Relaxed surfaces of Ag42Rb5 (P-3)

Miller indices refer to the conventional cell with roughly a = 5.0 Å, c = 53.8 Å. A slab's termination, or an adsorbate's site, needn't be the most stable one. Unless it was free, the lattice is the bulk crystal's, which may come from another functional.

A (10-13) slab (126 Ag and 15 Rb atoms), relaxed in r2SCAN+rVV10:
141
Lattice="4.9704 0 0 2.4852 55.1983 0 0 0 28.4785" pbc="T T F"
Ag 3.31 4.941 7.998
Ag 4.175 0.085 8.278
Ag 0.837 12.053 8.272
Ag 5.028 43.312 8.368
Ag 1.643 7.189 8.486
Ag 2.54 50.428 8.583
Ag 2.512 2.335 8.744
Ag 5.88 38.501 8.742
Ag 3.371 45.559 8.843
Ag 4.161 14.224 8.923
Ag 4.975 9.461 8.979
Ag 5.85 52.682 9.036
Rb 4.732 35.198 9.084
Ag 4.208 40.717 9.125
Ag 0.823 4.589 9.233
Ag 6.7 47.837 9.338
Ag 3.296 11.672 9.512
Rb 2.413 30.596 9.476
Ag 4.174 54.942 9.527
Ag 2.54 42.966 9.6
Ag 4.14 6.903 9.795
Ag 5.022 50.087 9.826
Rb 5.025 26.113 9.981
Ag 3.374 38.143 10.01
Ag 5.001 2.034 10.094
Ag 1.689 13.974 10.181
Ag 5.873 45.27 10.156
Ag 2.459 9.159 10.34
Ag 3.371 52.382 10.388
Rb 2.649 21.687 10.489
Ag 6.715 40.426 10.509
Ag 3.314 4.283 10.698
Ag 4.203 47.529 10.684
Ag 0.784 11.411 10.981
Rb 5.309 16.981 11.01
Ag 6.659 54.625 10.99
Ag 5.04 42.647 11.073
Ag 1.627 6.568 11.254
Ag 2.538 49.771 11.293
Ag 5.9 37.673 11.393
Ag 2.483 1.691 11.559
Ag 4.093 13.775 11.642
Ag 3.372 44.924 11.613
Ag 4.908 8.835 11.796
Ag 4.237 40.038 11.948
Ag 5.822 52.034 11.85
Ag 0.81 3.968 12.097
Ag 6.661 47.177 12.152
Ag 3.249 11.127 12.363
Ag 4.151 54.303 12.397
Ag 2.554 42.314 12.474
Ag 4.095 6.238 12.646
Ag 3.411 37.381 12.746
Ag 5.003 49.446 12.698
Ag 4.958 1.374 12.947
Ag 1.594 13.461 12.969
Ag 5.85 44.582 13.01
Ag 2.421 8.527 13.195
Rb 2.247 34.138 13.231
Ag 3.326 51.716 13.249
Ag 6.715 39.693 13.309
Ag 3.288 3.64 13.509
Ag 4.174 46.857 13.556
Ag 0.762 10.798 13.749
Rb 4.857 29.525 13.738
Ag 6.627 53.98 13.802
Ag 5.042 41.974 13.88
Ag 1.606 5.913 14.056
Ag 5.858 37.081 14.137
Ag 2.509 49.124 14.099
Rb 2.485 25.082 14.239
Ag 4.083 13.083 14.341
Ag 2.462 1.039 14.379
Ag 3.365 44.25 14.422
Ag 4.899 8.189 14.599
Rb 5.083 20.638 14.741
Ag 4.208 39.365 14.73
Ag 5.799 51.381 14.676
Ag 0.797 3.306 14.922
Ag 6.653 46.523 14.969
Ag 3.226 10.47 15.169
Rb 2.723 16.025 15.247
Ag 4.13 53.646 15.23
Ag 2.549 41.636 15.284
Ag 4.091 5.581 15.468
Ag 3.377 36.703 15.51
Ag 4.983 48.789 15.532
Ag 1.56 12.782 15.733
Ag 4.938 0.717 15.78
Ag 5.846 43.925 15.833
Ag 2.416 7.849 16.004
Ag 6.692 39.036 16.116
Ag 3.304 51.059 16.082
Ag 3.28 2.986 16.326
Ag 4.16 46.195 16.381
Ag 0.733 10.125 16.531
Ag 6.604 53.327 16.628
Ag 5.033 41.329 16.682
Ag 5.848 36.388 16.836
Ag 1.598 5.239 16.865
Ag 2.488 48.472 16.92
Ag 4.041 12.49 17.085
Ag 2.433 0.392 17.185
Ag 3.344 43.595 17.224
Ag 4.901 7.517 17.406
Rb 4.632 33.182 17.468
Ag 4.186 38.752 17.497
Ag 5.767 50.737 17.489
Ag 0.768 2.634 17.795
Ag 6.627 45.88 17.78
Ag 3.226 9.737 17.97
Rb 2.322 28.476 17.989
Ag 2.512 41.005 18.139
Ag 4.084 52.98 18.09
Ag 4.067 4.893 18.323
Ag 3.282 36.189 18.298
Ag 4.94 48.129 18.384
Ag 1.596 12.02 18.469
Rb 4.916 24.05 18.498
Ag 4.919 0.076 18.653
Ag 5.801 43.26 18.683
Ag 2.43 7.198 18.878
Rb 2.558 19.567 19.003
Ag 6.645 38.491 18.966
Ag 3.282 50.419 18.952
Ag 3.241 2.327 19.141
Ag 4.147 45.574 19.245
Ag 0.762 9.446 19.353
Rb 5.209 14.965 19.394
Ag 6.576 52.679 19.443
Ag 4.966 40.702 19.499
Ag 1.599 4.604 19.636
Ag 5.78 35.939 19.556
Ag 4.061 11.662 19.737
Ag 2.459 47.828 19.734
Ag 4.916 54.934 19.896
Ag 3.327 42.975 19.992
Ag 4.913 6.851 20.11
Ag 4.134 38.111 20.206
Ag 5.766 50.078 20.201
Ag 6.631 45.222 20.48

A (10-13) slab (126 Ag and 15 Rb atoms), relaxed in r2SCAN+rVV10 with the first 49 atoms held:
141
Lattice="4.9704 0 0 2.4852 55.1983 0 0 0 28.2133" pbc="T T F"
Ag 3.313 44.801 11.893
Ag 4.97 9.008 12.135
Ag 4.144 39.874 12.179
Ag 5.799 52.035 12.158
Ag 0.829 4.07 12.423
Ag 6.627 47.1 12.446
Ag 3.311 11.297 12.689
Ag 2.485 42.162 12.734
Ag 4.142 54.334 12.711
Ag 4.143 6.369 12.976
Ag 3.322 37.227 13.006
Ag 4.97 49.4 13
Ag 1.648 13.615 13.228
Ag 4.97 1.435 13.264
Ag 5.799 44.465 13.289
Ag 2.485 8.666 13.529
Ag 6.629 39.536 13.582
Ag 3.313 51.699 13.553
Rb 2.485 33.949 13.709
Ag 3.313 3.735 13.817
Ag 4.142 46.764 13.841
Ag 0.833 10.962 14.081
Rb 4.97 29.431 14.098
Ag 4.97 41.827 14.129
Ag 6.627 53.998 14.106
Ag 1.657 6.033 14.372
Ag 5.781 36.887 14.416
Ag 2.485 49.064 14.395
Rb 2.485 25.082 14.527
Ag 4.16 13.276 14.638
Ag 2.485 1.1 14.659
Ag 3.314 44.13 14.682
Ag 4.97 8.336 14.925
Ag 5.799 51.363 14.948
Rb 4.97 20.732 14.956
Ag 4.138 39.201 14.973
Ag 0.828 3.399 15.213
Ag 6.627 46.428 15.237
Rb 2.485 16.214 15.345
Ag 3.312 10.627 15.472
Ag 2.485 41.497 15.525
Ag 4.142 53.663 15.501
Ag 4.142 5.698 15.765
Ag 3.323 36.548 15.826
Ag 4.97 48.728 15.79
Ag 1.648 12.936 16.048
Ag 4.97 0.763 16.054
Ag 5.798 43.794 16.078
Ag 2.485 8.001 16.32
Ag 2.525 9.885 8.041
Ag 6.566 40.97 8.128
Ag 3.309 53.052 8.095
Ag 3.345 5.033 8.325
Ag 4.138 48.149 8.36
Ag 0.899 12.154 8.54
Ag 4.146 0.126 8.58
Ag 4.937 43.235 8.605
Ag 1.697 7.288 8.784
Ag 2.501 50.423 8.825
Ag 5.778 38.395 9.013
Ag 2.519 2.426 9.074
Ag 3.325 45.527 9.099
Ag 4.217 14.338 9.158
Ag 5.011 9.557 9.271
Ag 4.076 40.6 9.343
Ag 5.797 52.698 9.322
Rb 4.907 35.005 9.517
Ag 0.855 4.698 9.574
Ag 6.627 47.796 9.601
Ag 3.368 11.831 9.855
Rb 2.475 30.479 9.855
Ag 2.475 42.937 9.89
Ag 4.162 55.033 9.878
Ag 4.184 7.009 10.13
Ag 4.994 50.106 10.159
Rb 4.99 26.077 10.28
Ag 3.282 37.97 10.256
Ag 4.991 2.114 10.412
Ag 1.733 14.133 10.44
Ag 5.806 45.196 10.439
Ag 2.514 9.267 10.745
Rb 2.54 21.73 10.715
Ag 6.626 40.283 10.831
Ag 3.327 52.37 10.776
Ag 3.336 4.39 11.028
Rb 5.146 17.141 11.131
Ag 4.153 47.456 11.054
Ag 0.844 11.568 11.304
Ag 4.961 42.538 11.348
Ag 6.635 54.677 11.328
Ag 1.658 6.684 11.59
Ag 2.485 49.737 11.614
Ag 5.811 37.534 11.68
Ag 2.482 1.769 11.867
Ag 4.142 13.915 11.902
Ag 3.317 51.025 16.344
Ag 6.642 38.905 16.365
Ag 3.316 3.054 16.6
Ag 4.139 46.106 16.622
Ag 0.817 10.248 16.852
Ag 4.96 41.182 16.912
Ag 6.622 53.315 16.887
Ag 5.755 36.312 17.138
Ag 1.651 5.331 17.153
Ag 2.467 48.396 17.181
Ag 2.475 0.419 17.436
Ag 4.135 12.611 17.363
Ag 3.294 43.496 17.463
Ag 4.975 7.579 17.775
Ag 4.138 38.595 17.845
Ag 5.781 50.67 17.797
Rb 5.042 33.076 17.929
Ag 0.808 2.674 18.055
Ag 6.592 45.761 18.078
Ag 3.331 9.827 18.28
Rb 2.525 28.456 18.33
Ag 4.127 52.947 18.338
Ag 2.461 40.894 18.36
Ag 4.148 4.984 18.608
Ag 3.152 36.043 18.596
Ag 4.954 48.079 18.634
Ag 1.719 12.155 18.771
Rb 5.01 24.094 18.771
Ag 0.009 0.088 18.892
Ag 5.779 43.197 18.926
Ag 2.484 7.247 19.11
Ag 3.282 50.352 19.134
Rb 2.547 19.679 19.195
Ag 6.625 38.391 19.173
Ag 3.301 2.356 19.39
Ag 4.11 45.467 19.415
Rb 5.124 15.14 19.488
Ag 0.883 9.537 19.6
Ag 6.629 52.655 19.632
Ag 4.945 40.603 19.686
Ag 1.666 4.639 19.845
Ag 5.591 35.961 19.839
Ag 2.468 47.733 19.877
Ag 4.196 11.764 20.003
Ag 4.984 54.922 20.118
Ag 3.291 42.861 20.162
